Relaxed structures from a DFT study of the asymmetric 35.4° grain boundary (1 -4 1)/(-11 -4 5) (Σ27) in L12 Al3Sc

They can include metastable forms and reference structures, such as a clean host or a free molecule. Learned potentials proposed many of the starting structures, and made any amorphous part.

A form of the boundary (282 Al and 94 Sc atoms), relaxed in r2SCAN:
376
Lattice="13.5538 0 0.0096 -6.1608 15.6828 -0.0041 -2.1468 -3.5037 31.3161" pbc="T T T"
Al -3.08 7.841 0
Al -1.862 10.453 0.015
Al -0.625 13.073 0.014
Sc -0.617 1.892 0.512
Al 0.611 4.496 0.514
Sc 1.842 7.117 0.479
Al 3.081 9.734 0.457
Sc 4.314 12.345 0.455
Al 5.544 14.966 0.465
Al 6.781 6.378 0.946
Al 8.026 9.011 0.936
Al 4.314 1.139 0.983
Al 5.554 3.764 0.958
Al -4.312 11.615 0.97
Al -3.081 14.21 0.986
Al 1.84 13.508 1.45
Sc 9.246 0.463 1.454
Al 10.485 3.066 1.463
Sc -1.864 5.653 1.468
Al -0.619 8.267 1.498
Sc 0.594 10.899 1.454
Al 4.292 7.545 1.942
Al 5.555 10.163 1.88
Al 6.804 12.794 1.879
Al -5.508 15.383 1.913
Al 1.855 2.341 1.957
Al 3.082 4.947 1.957
Al 6.784 1.586 2.415
Sc 8.023 4.204 2.387
Al 9.241 6.826 2.401
Sc -3.088 9.453 2.435
Al -1.874 12.058 2.456
Sc -0.627 14.644 2.454
Al 4.297 13.955 2.835
Al 11.71 0.895 2.888
Al 0.614 6.012 2.904
Al 1.89 8.749 2.859
Al 3.07 11.311 2.87
Al -0.62 3.497 2.984
Sc 6.773 7.996 3.291
Sc 4.338 2.741 3.36
Al 5.537 5.367 3.365
Al 8.031 10.57 3.4
Sc -4.33 13.174 3.449
Al 3.105 0.11 3.456
Al 9.265 2.095 3.907
Al -1.934 7.211 3.9
Al -0.665 9.967 3.89
Al 0.597 12.468 3.921
Al 1.818 15.114 3.859
Al 10.492 4.659 3.968
Sc 5.602 11.781 4.18
Al 6.784 14.41 4.23
Sc 0.639 1.25 4.3
Al 4.34 9.189 4.318
Al 1.869 3.905 4.361
Sc 3.005 6.584 4.471
Al 6.812 3.215 4.821
Al 8.071 5.873 4.783
Al 5.551 0.574 4.877
Al 0.485 7.766 4.867
Al 9.215 8.432 4.868
Al -1.902 13.613 4.989
Al -3.141 10.984 5.074
Al 3.089 12.889 5.15
Sc 10.441 -0.108 5.209
Al 11.745 2.529 5.421
Sc 1.808 10.279 5.402
Sc -0.531 5.16 5.61
Al 5.528 6.948 5.623
Al 3.156 1.703 5.812
Al 4.254 4.302 5.773
Al 6.73 9.465 5.86
Al 7.957 11.953 6.039
Al -4.382 14.788 5.975
Al 7.983 1.038 6.174
Sc -1.675 8.779 6.26
Sc 0.636 14.03 6.32
Al 10.295 6.425 6.409
Al -0.683 11.441 6.446
Al 5.63 13.498 6.412
Sc 9.31 3.65 6.468
Al 0.852 2.668 6.634
Al 4.559 10.958 6.596
Al -0.68 0.349 6.825
Al 6.77 5.007 6.886
Al 3.643 8.527 6.916
Al 4.203 -0.3 7.178
Al 1.345 7.191 7.16
Sc 5.685 2.345 7.35
Al 3.225 14.099 7.501
Sc -3.157 12.57 7.647
Sc 8.937 9.153 7.712
Al 6.504 7.534 8.024
Al 10.202 1.198 8.128
Sc 4.007 5.995 8.074
Al -5.902 13.859 8.17
Al 1.333 4.622 8.253
Al 2.542 10.941 8.295
Sc -1.215 3.045 8.382
Al 0.242 9.466 8.373
Al 5.122 12.451 8.649
Al 8.785 6.251 8.737
Al -2.342 7.826 8.785
Sc 7.577 0.143 8.856
Al -0.867 13.982 9.001
Al 3.649 3.348 9.144
Al 7.707 11.322 9.188
Al 1.35 1.855 9.299
Al 6.302 4.802 9.303
Sc 5.125 9.7 9.341
Al -1.043 0.335 9.543
Al 2.622 8.22 9.49
Sc 0.111 6.745 9.703
Al 1.531 13.072 9.713
Al -2.365 5.221 9.826
Al 10.103 -1.043 9.907
Sc 8.8 3.55 9.903
Al -1.053 11.508 9.87
Al -3.466 10.199 10.091
Sc 3.89 0.685 10.21
Al 6.293 2.192 10.275
Al 7.619 8.61 10.301
Al 1.461 -0.814 10.43
Al 5.117 7.056 10.5
Al 2.618 5.563 10.631
Al 0.147 4.053 10.77
Sc 6.379 13.42 10.838
Sc 1.429 10.404 10.939
Al 3.887 11.885 10.924
Al 11.239 2.525 10.985
Al -1.063 8.923 11.124
Al 8.771 1.055 11.241
Al 6.307 -0.471 11.332
Sc -3.525 7.418 11.302
Al -2.331 13.673 11.342
Al 7.595 5.878 11.434
Al -4.712 12.234 11.613
Al 2.603 2.877 11.731
Sc 5.046 4.405 11.709
Al 6.371 10.729 11.796
Al 3.877 9.226 11.936
Sc 0.153 1.405 11.965
Al 1.395 7.743 12.095
Al 11.273 -0.091 12.206
Al -1.078 6.228 12.267
Sc 2.612 14.07 12.328
Al 10.011 4.723 12.395
Al 0.142 12.581 12.35
Al 7.564 3.242 12.598
Sc -2.279 11.068 12.61
Al 5.08 1.714 12.736
Al -4.743 9.604 12.734
Al 2.65 0.238 12.863
Sc 6.356 8.075 12.893
Al 0.206 -1.257 13.107
Al 3.861 6.585 13.084
Sc 1.398 5.073 13.219
Al 5.097 12.913 13.301
Al -1.075 3.587 13.387
Al 2.611 11.414 13.415
Al 0.169 9.915 13.543
Sc 10.029 2.082 13.591
Al 7.551 0.579 13.749
Al -2.28 8.413 13.706
Sc 5.094 -0.94 13.886
Al 8.802 6.91 13.872
Al -3.517 13.242 14.033
Al 6.329 5.413 14.056
Al 3.849 3.905 14.221
Sc -5.988 11.75 14.216
Al 1.402 2.418 14.361
Al 5.1 10.245 14.364
Sc 2.629 8.755 14.526
Al -1.054 0.927 14.555
Al 10.021 -0.584 14.724
Al 0.168 7.253 14.677
Sc -2.299 5.756 14.856
Al 1.393 13.594 14.867
Al 8.79 4.254 15.014
Al -1.049 12.085 14.997
Sc 6.32 2.754 15.179
Al -3.519 10.586 15.164
Al 3.864 1.252 15.325
Al 7.568 9.081 15.33
Sc 1.418 -0.245 15.476
Al 5.103 7.592 15.499
Al -1.062 -1.752 15.659
Al 2.634 6.09 15.659
Al 0.166 4.588 15.819
Sc 3.851 12.425 15.842
Al -2.299 3.099 15.988
Al 1.404 10.927 15.993
Sc -1.052 9.426 16.139
Al 8.787 1.594 16.153
Al 6.318 0.094 16.321
Al -3.521 7.926 16.304
Al 3.875 -1.415 16.451
Sc 7.567 6.424 16.461
Al 5.101 4.927 16.64
Al -4.753 12.763 16.594
Sc 2.64 3.424 16.792
Al 6.323 11.252 16.762
Al 0.169 1.935 16.954
Al 3.867 9.762 16.957
Sc 11.256 0.43 17.101
Al 1.42 8.275 17.097
Al 8.786 -1.062 17.285
Al -1.061 6.766 17.261
Al -3.534 5.27 17.446
Sc 0.174 13.119 17.432
Al 7.549 3.767 17.611
Al -2.283 11.601 17.568
Sc -4.761 10.098 17.726
Al 5.099 2.265 17.775
Al 2.658 0.766 17.903
Al 6.343 8.593 17.931
Al 0.172 -0.733 18.016
Sc 3.87 7.107 18.098
Al 1.407 5.595 18.234
Al 5.063 13.437 18.211
Sc -1.087 4.105 18.425
Al 2.618 11.942 18.454
Al 10.011 2.576 18.584
Al 0.189 10.466 18.582
Sc 7.548 1.112 18.707
Al -2.296 8.937 18.719
Al -4.743 7.457 18.923
Sc 2.656 -1.89 18.99
Al 5.127 -0.401 18.967
Al 6.346 5.951 19.051
Al -6.004 12.27 19.111
Al 3.874 4.437 19.223
Al 1.392 2.954 19.382
Sc 5.116 10.774 19.352
Al -1.103 1.451 19.522
Sc 0.222 7.774 19.609
Al 2.666 9.302 19.587
Al 9.98 -0.055 19.705
Al -2.326 6.302 19.883
Al 7.599 -1.493 19.976
Sc 8.794 4.762 20.015
Al -1.038 12.651 19.985
Al -3.502 11.125 20.077
Al 6.332 3.256 20.194
Al -5.971 9.654 20.332
Al 1.382 0.295 20.394
Sc 3.839 1.776 20.379
Sc -1.11 -1.24 20.48
Al 5.122 8.127 20.548
Al 2.651 6.617 20.687
Al 0.152 5.124 20.818
Al 3.807 12.994 20.888
Al -2.35 3.57 21.017
Al -1.024 9.988 21.043
Sc 1.379 11.495 21.108
Al 8.735 1.981 21.227
Al 6.322 0.671 21.447
Sc -3.531 8.63 21.414
Al -4.834 13.223 21.41
Al 7.634 6.959 21.492
Al 3.738 -0.892 21.605
Sc 5.157 5.435 21.614
Al 2.647 3.959 21.828
Al 6.311 11.845 21.775
Sc 0.143 2.48 21.977
Al -1.033 7.378 22.015
Al 3.919 10.324 22.019
Al -2.438 0.857 22.129
Al 1.62 8.831 22.173
Al 6.136 -1.803 22.317
Al 7.61 4.353 22.533
Sc -2.308 12.037 22.462
Al -3.517 5.929 22.58
Al 0.147 -0.271 22.669
Al 5.027 2.714 22.945
Sc 6.484 9.135 22.936
Al 2.726 1.238 23.022
Al 11.17 -1.679 23.147
Al 3.936 7.558 23.065
Sc 1.262 6.184 23.244
Al -4.934 10.981 23.19
Al -1.236 4.645 23.293
Sc -3.668 3.027 23.606
Sc 8.426 -0.39 23.671
Al 2.043 -1.919 23.817
Sc -0.417 9.835 23.967
Al 1.066 12.48 24.14
Al 3.923 4.989 24.158
Al 1.626 3.652 24.401
Al -1.501 7.173 24.432
Al 5.949 11.831 24.493
Al 0.709 1.221 24.722
Al 4.417 9.511 24.684
Sc -4.041 8.53 24.849
Al -0.361 -1.318 24.905
Al 5.951 0.739 24.871
Al -5.026 5.755 24.909
Sc 4.632 -1.851 24.997
Sc 6.944 3.401 25.058
Al -2.715 11.141 25.143
Al 9.651 -2.609 25.342
Al -2.689 0.227 25.279
Al -1.462 2.715 25.458
Al 1.015 7.878 25.544
Al 2.113 10.476 25.506
Al -0.259 5.231 25.695
Sc 5.8 7.019 25.708
Sc 3.46 1.9 25.916
Al -6.476 9.65 25.897
Sc -5.173 12.287 26.108
Al 2.179 -0.709 26.168
Al 8.41 1.195 26.243
Al 7.17 -1.433 26.328
Al -3.947 3.748 26.45
Al -0.282 11.605 26.441
Al 4.784 4.414 26.451
Al -2.803 6.306 26.534
Al -1.543 8.965 26.496
Sc 2.264 5.596 26.847
Al 0.928 2.991 27
Al 3.4 8.275 26.956
Sc 4.63 10.929 27.017
Al -1.515 -2.23 27.088
Sc -0.334 0.398 27.138
Al -5.223 7.521 27.35
Al 4.671 -0.288 27.397
Al 5.934 2.213 27.428
Al 7.202 4.969 27.418
Al -3.996 10.085 27.41
Al 3.451 -2.934 27.459
Sc 9.598 -0.994 27.869
Al -2.762 1.61 27.918
Al 2.164 12.07 27.862
Sc -1.505 4.184 28.027
Al -0.268 6.813 27.953
Sc 0.93 9.439 27.958
Al 5.888 8.683 28.334
Al 2.199 0.869 28.448
Al 4.655 6.167 28.414
Al -6.442 11.285 28.43
Al 0.972 -1.775 28.483
Al 3.378 3.43 28.459
Sc 5.895 -2.465 28.864
Al 7.142 0.122 28.862
Sc 8.356 2.726 28.883
Al -3.973 5.354 28.917
Sc -2.755 7.975 28.931
Al -1.515 10.593 28.902
Al 10.776 -3.203 29.404
Al -1.535 -0.615 29.439
Al -0.287 2.016 29.437
Al 0.977 4.635 29.376
Al 2.187 7.233 29.361
Al 3.414 9.839 29.36
Al 5.888 3.912 29.82
Sc 7.133 6.527 29.849
Al 3.428 -1.329 29.868
Sc 4.675 1.281 29.864
Al -5.216 9.114 29.855
Sc -3.977 11.716 29.864
Al 8.349 -2.031 30.331
Al 9.581 0.564 30.347
Al 0.955 11.04 30.334
Al -2.757 3.168 30.382
Al -1.512 5.801 30.372
Al -0.286 8.416 30.36
Sc 3.427 5.063 30.839
Al 4.658 7.684 30.804
Sc 5.885 10.288 30.806
Al -0.276 -2.787 30.853
Sc 0.954 -0.165 30.862
Al 2.187 2.446 30.861
Al 4.63 -3.504 31.316
Al 5.893 -0.893 31.304
Al 7.13 1.727 31.302

A form of the boundary (300 Al and 100 Sc atoms), relaxed in r2SCAN:
400
Lattice="13.5538 0 0.0108 -6.1608 15.6828 0.0051 -5.5616 2.6235 33.0359" pbc="T T T"
Al -3.08 7.841 0
Al -0.612 13.062 0.021
Al -0.612 1.89 0.472
Al 0.613 4.502 0.478
Al 1.846 7.12 0.496
Al 3.064 9.725 0.509
Al 4.308 12.343 0.504
Al 5.543 14.954 0.494
Al 4.312 1.153 0.926
Sc 5.559 3.784 0.929
Al 6.776 6.396 0.94
Sc 8.008 8.996 0.967
Al -4.317 11.613 0.968
Sc -3.083 14.218 0.959
Al 9.243 0.43 1.449
Al 10.481 3.054 1.431
Al -1.832 5.684 1.442
Al -0.604 8.28 1.49
Al 0.614 10.879 1.502
Al 1.843 13.495 1.475
Sc 1.836 2.315 1.923
Al 3.086 4.936 1.913
Sc 4.309 7.561 1.916
Al 5.546 10.168 1.933
Al -5.555 15.393 1.923
Sc 6.765 12.788 1.951
Al 6.795 1.601 2.383
Al 8.011 4.223 2.399
Al 9.26 6.832 2.388
Al -3.051 9.452 2.405
Al -1.824 12.042 2.427
Al -0.609 14.643 2.401
Sc 11.702 0.871 2.887
Al -0.621 3.495 2.882
Sc 0.622 6.109 2.911
Sc 3.07 11.332 2.938
Al 4.309 13.939 2.925
Al 1.843 8.722 2.986
Al 4.337 2.711 3.267
Al -3.104 15.786 3.325
Al 5.588 5.412 3.361
Al 6.779 7.972 3.391
Al 7.988 10.612 3.361
Al -4.322 13.213 3.375
Sc 10.484 4.67 3.805
Al 9.255 2.025 3.867
Al -1.818 7.237 3.906
Sc 1.86 15.09 3.867
Sc -0.644 9.847 3.986
Al 0.615 12.471 3.952
Al 1.789 3.919 4.308
Al 3.113 6.525 4.321
Al 4.375 9.165 4.341
Al 0.549 1.295 4.369
Al 5.516 11.793 4.372
Al 6.76 14.415 4.41
Al 5.548 0.565 4.698
Sc 9.309 8.444 4.72
Sc 6.793 3.238 4.809
Al 8.058 5.86 4.845
Al -3.086 11.071 4.759
Sc -1.859 13.621 4.824
Al 11.74 2.527 5.302
Al 4.277 4.287 5.434
Al -0.606 5.096 5.398
Al 3.046 12.947 5.396
Al 4.336 15.552 5.352
Al 1.741 10.356 5.48
Sc 2.992 1.703 5.587
Al 0.481 7.624 5.621
Al 6.798 9.574 5.7
Sc -5.578 12.24 5.759
Al -4.335 14.841 5.859
Sc 5.562 6.911 6.012
Al 9.276 3.606 6.147
Al 7.988 1.014 6.258
Al 0.623 14.119 6.344
Al -3.039 6.152 6.389
Al 2.952 8.204 6.434
Al -0.698 11.402 6.548
Al -1.822 8.68 6.707
Al 5.506 13.402 6.739
Sc 2.149 5.362 6.764
Sc 4.288 10.771 6.789
Al 0.43 3.067 6.855
Al 5.458 2.044 6.964
Al -4.197 10.183 6.988
Al -1.758 15.311 7.028
Sc -6.73 15.996 6.98
Al 8.358 7.683 7.179
Al 10.439 1.66 7.446
Al -3.225 12.799 7.401
Al 7.622 5.236 7.548
Al 1.683 12.031 7.825
Al 5.151 4.443 7.856
Sc 3.163 14.681 7.916
Al 2.823 2.643 8.114
Al 6.896 10.751 8.098
Sc -0.89 5.864 8.335
Al 1.524 7.363 8.528
Al 10.257 4.234 8.591
Al 4.222 8.581 8.621
Sc 7.69 2.626 8.695
Al -5.76 13.613 8.701
Al -2.29 10.646 8.807
Sc -0.76 13.396 8.881
Al 6.494 7.418 9.001
Sc -3.642 15.501 9.036
Al 5.264 0.872 9.248
Al -0.945 2.976 9.343
Al 3.823 6.095 9.34
Al -4.718 9.188 9.282
Al 1.466 4.655 9.466
Sc 5.215 12.578 9.472
Sc 0.278 9.668 9.631
Al 2.99 10.778 9.704
Al -2.168 8.036 9.82
Al 10.123 1.501 9.92
Sc 8.948 6.43 10.047
Al 1.466 15.687 10.028
Al 6.504 4.897 10.246
Al -3.426 12.829 10.195
Sc 4.013 3.451 10.451
Al -5.787 11.415 10.497
Al 1.485 1.978 10.562
Al 5.451 9.879 10.555
Sc -7.045 15.979 10.561
Al 2.684 8.304 10.798
Al -2.156 5.284 10.946
Al 0.243 6.86 10.873
Al 3.979 14.622 10.931
Sc 1.608 13.036 10.99
Al 8.939 3.757 11.151
Al -0.899 11.657 11.249
Al 6.489 2.26 11.366
Sc -3.373 10.151 11.485
Sc 5.248 7.155 11.631
Al 7.736 8.611 11.64
Al -2.237 16.458 11.555
Al -4.616 14.953 11.671
Al 2.739 5.636 11.856
Al 6.448 13.473 11.886
Sc 0.273 4.146 11.992
Al 4.029 11.948 12.028
Al -2.131 2.595 12.096
Al 1.535 10.459 12.182
Al -0.903 8.993 12.297
Sc 8.917 1.135 12.417
Al 0.299 15.275 12.45
Al -3.356 7.457 12.478
Al 7.71 5.954 12.641
Sc -2.155 13.81 12.64
Al 5.234 4.476 12.815
Al -4.599 12.334 12.87
Al 2.746 2.953 12.971
Sc 6.487 10.818 13.036
Al 0.286 1.457 13.1
Al 4.007 9.316 13.134
Sc 1.53 7.803 13.33
Al 5.25 15.653 13.286
Al -0.929 6.312 13.448
Al 2.782 14.133 13.458
Sc -3.366 4.789 13.572
Al 0.323 12.667 13.61
Al 7.704 3.315 13.774
Al -2.133 11.177 13.806
Sc 5.237 1.795 13.941
Al -4.61 9.643 13.979
Al 6.456 8.139 14.116
Al -3.397 15.984 14.101
Al 4.004 6.648 14.251
Sc -5.847 14.488 14.27
Al 1.53 5.143 14.422
Al 5.237 12.998 14.449
Al -0.923 3.639 14.566
Sc 2.784 11.484 14.59
Al 10.177 2.143 14.743
Al 0.317 9.994 14.751
Sc -2.142 8.495 14.898
Al 1.532 16.304 14.915
Al -4.611 6.978 15.047
Al -0.921 14.821 15.067
Sc 6.468 5.479 15.216
Al -3.379 13.33 15.249
Al 4.002 3.983 15.386
Al -5.842 11.836 15.43
Sc 1.54 2.488 15.551
Al 5.236 10.332 15.577
Al 2.78 8.825 15.717
Al -7.081 16.666 15.702
Al 0.306 7.326 15.878
Sc 4.007 15.172 15.887
Al -2.154 5.819 16.018
Al 1.551 13.663 16.044
Al 8.944 4.326 16.183
Sc -0.91 12.17 16.21
Al 6.475 2.821 16.357
Al -3.376 10.67 16.376
Al 4.009 1.322 16.519
Sc -5.848 9.164 16.519
Al 5.234 7.657 16.663
Al -4.618 15.506 16.682
Sc 2.767 6.157 16.829
Al -7.087 14.001 16.856
Al 0.307 4.665 16.994
Al 4.011 12.508 17.02
Sc -2.149 3.156 17.152
Al 1.551 11.001 17.161
Al 8.938 1.661 17.337
Al -0.922 9.503 17.322
Al -3.378 7.995 17.462
Sc 0.318 15.84 17.488
Al 7.7 6.491 17.608
Al -2.144 14.344 17.653
Al 5.237 4.997 17.79
Sc -4.611 12.848 17.823
Al 2.778 3.507 17.972
Al 6.468 11.35 17.991
Al 0.325 2.023 18.123
Sc 4 9.832 18.14
Al 1.54 8.333 18.287
Al -8.32 16.184 18.296
Sc -0.927 6.844 18.448
Al 2.781 14.689 18.472
Al -3.38 5.329 18.589
Al 0.328 13.184 18.617
Sc 7.705 3.84 18.769
Al -2.146 11.68 18.788
Al 5.254 2.343 18.937
Al -4.599 10.188 18.922
Al 6.467 8.684 19.059
Sc -3.38 16.532 19.097
Al 3.99 7.15 19.232
Al -5.846 15.012 19.264
Al 1.534 5.66 19.429
Sc 5.224 13.538 19.467
Al -0.925 4.195 19.581
Al 2.787 12.016 19.591
Sc 0.328 10.525 19.709
Al -3.393 2.674 19.753
Al -2.15 9.011 19.905
Al 1.572 16.87 19.939
Sc -4.629 7.51 20.002
Al -0.889 15.374 20.068
Al 6.457 5.994 20.169
Al -3.376 13.851 20.223
Sc 4.013 4.517 20.399
Al -5.852 12.374 20.398
Al 1.559 3.053 20.589
Al 5.214 10.87 20.56
Sc -7.059 17.192 20.622
Al 2.76 9.335 20.741
Al 0.322 7.868 20.857
Al 3.988 15.732 20.943
Al -2.172 6.38 21.01
Sc 1.585 14.181 21.047
Al -4.59 4.854 21.152
Al -0.881 12.691 21.182
Al 6.474 3.374 21.367
Al -5.878 9.716 21.399
Sc -3.391 11.172 21.407
Al 4.094 1.869 21.484
Sc 5.23 8.176 21.553
Al -4.631 16.068 21.672
Al 2.756 6.671 21.79
Al -7.081 14.57 21.887
Sc 0.249 5.291 22.048
Al -2.122 3.705 22.108
Al 4.014 13.044 22.092
Al -0.826 10.023 22.24
Al 1.615 11.467 22.165
Sc 8.902 2.348 22.478
Al 7.645 6.912 22.541
Al -3.594 8.449 22.484
Al 0.373 16.35 22.477
Sc -2.156 14.876 22.587
Al 5.283 5.498 22.843
Al -4.646 13.43 22.792
Al 0.391 2.64 23.011
Sc -7.09 11.897 22.992
Al -8.265 16.826 23.118
Al 4.026 10.291 23.218
Al -1.133 7.55 23.334
Sc 1.579 8.66 23.408
Sc -3.357 5.749 23.566
Al 0.391 13.672 23.573
Al -1.966 12.232 23.699
Al 2.803 15.351 23.696
Al 6.575 9.14 23.756
Al -3.406 17.456 23.79
Sc 5.5 2.826 24.003
Al -4.636 10.909 24.037
Sc 2.618 4.931 24.157
Al 4.148 7.681 24.232
Al 7.618 4.714 24.337
Sc -5.833 15.701 24.343
Al -2.365 9.747 24.418
Al -8.4 14.094 24.447
Al 0.334 10.964 24.51
Sc 2.747 12.464 24.704
Al -5.038 7.576 24.941
Al -0.965 15.685 24.924
Sc -1.305 3.646 25.123
Al 0.175 6.296 25.213
Al -3.293 13.885 25.182
Al -5.764 13.092 25.49
Al 5.082 5.528 25.638
Al -8.581 16.667 25.592
Al -6.5 10.644 25.86
Al 3.616 3.017 26.01
Sc 8.588 2.331 26.059
Al 6.055 8.144 26.051
Al -3.6 16.283 26.075
Sc -2.431 7.556 26.249
Al 1.428 15.261 26.184
Al -3.648 4.925 26.3
Al 3.68 9.648 26.332
Sc -0.291 12.966 26.274
Al 2.556 6.925 26.49
Al -1.095 10.124 26.604
Al 4.897 12.176 26.649
Al 1.235 4.209 26.695
Al -6.13 17.314 26.781
Al -7.418 14.721 26.892
Sc -3.704 11.416 27.027
Al 6.192 3.486 27.179
Sc -6.118 6.087 27.269
Al -4.94 8.754 27.338
Al 1.376 10.704 27.418
Sc -1.134 16.625 27.452
Al -1.188 5.381 27.642
Al 0.116 7.972 27.559
Al 2.464 13.231 27.641
Al -2.419 14.04 27.604
Al -2.479 2.775 27.687
Al -9.883 15.801 27.736
Sc 3.716 4.706 28.215
Al -6.201 12.468 28.194
Sc -4.935 15.089 28.23
Al 4.944 7.257 28.28
Sc -7.451 9.883 28.318
Al -3.691 17.762 28.34
Al -4.902 3.912 28.628
Al -3.658 6.535 28.667
Al -2.517 9.163 28.698
Al -1.255 11.802 28.718
Al 0.069 14.408 28.731
Al 1.309 17.033 28.669
Al 1.242 5.856 29.087
Sc 2.502 8.481 29.053
Al 3.676 11.091 29.133
Sc -0.002 3.238 29.172
Sc -8.626 13.658 29.233
Al -7.397 16.302 29.172
Al -4.921 10.356 29.648
Al 4.962 2.542 29.714
Al 6.18 5.114 29.663
Al -6.13 7.715 29.677
Al -3.73 12.915 29.678
Al -2.479 15.616 29.771
Al -2.452 4.388 30.114
Sc -1.212 6.996 30.101
Al 0.014 9.605 30.053
Sc 1.235 12.218 30.127
Al 2.479 14.832 30.156
Sc -9.845 17.456 30.152
Al 2.467 3.685 30.638
Al 3.681 6.285 30.612
Al 4.909 8.876 30.634
Al -6.154 14.105 30.64
Al -7.402 11.496 30.65
Al -4.938 16.726 30.656
Al 7.412 2.935 31.116
Sc -4.907 5.539 31.087
Al -3.688 8.159 31.105
Sc -2.451 10.766 31.123
Al -1.229 13.391 31.126
Sc 0.022 16.012 31.115
Al 1.244 7.448 31.537
Al 2.462 10.047 31.549
Al 0.015 4.832 31.563
Al 3.689 12.643 31.597
Al -8.623 15.274 31.607
Al -7.386 17.898 31.59
Sc 4.941 4.109 32.079
Al 6.174 6.714 32.071
Sc -6.151 9.332 32.072
Al -4.918 11.931 32.099
Sc -3.701 14.544 32.11
Al -2.454 17.174 32.113
Al -3.686 3.373 32.544
Al -2.451 5.984 32.535
Al -1.206 8.602 32.53
Al 0.012 11.208 32.543
Al 1.245 13.825 32.561
Al 2.47 16.437 32.566
Sc 1.215 2.623 33.036
Al 2.47 5.266 33.017
Sc 3.699 7.873 33.038
Sc -7.403 13.077 33.037
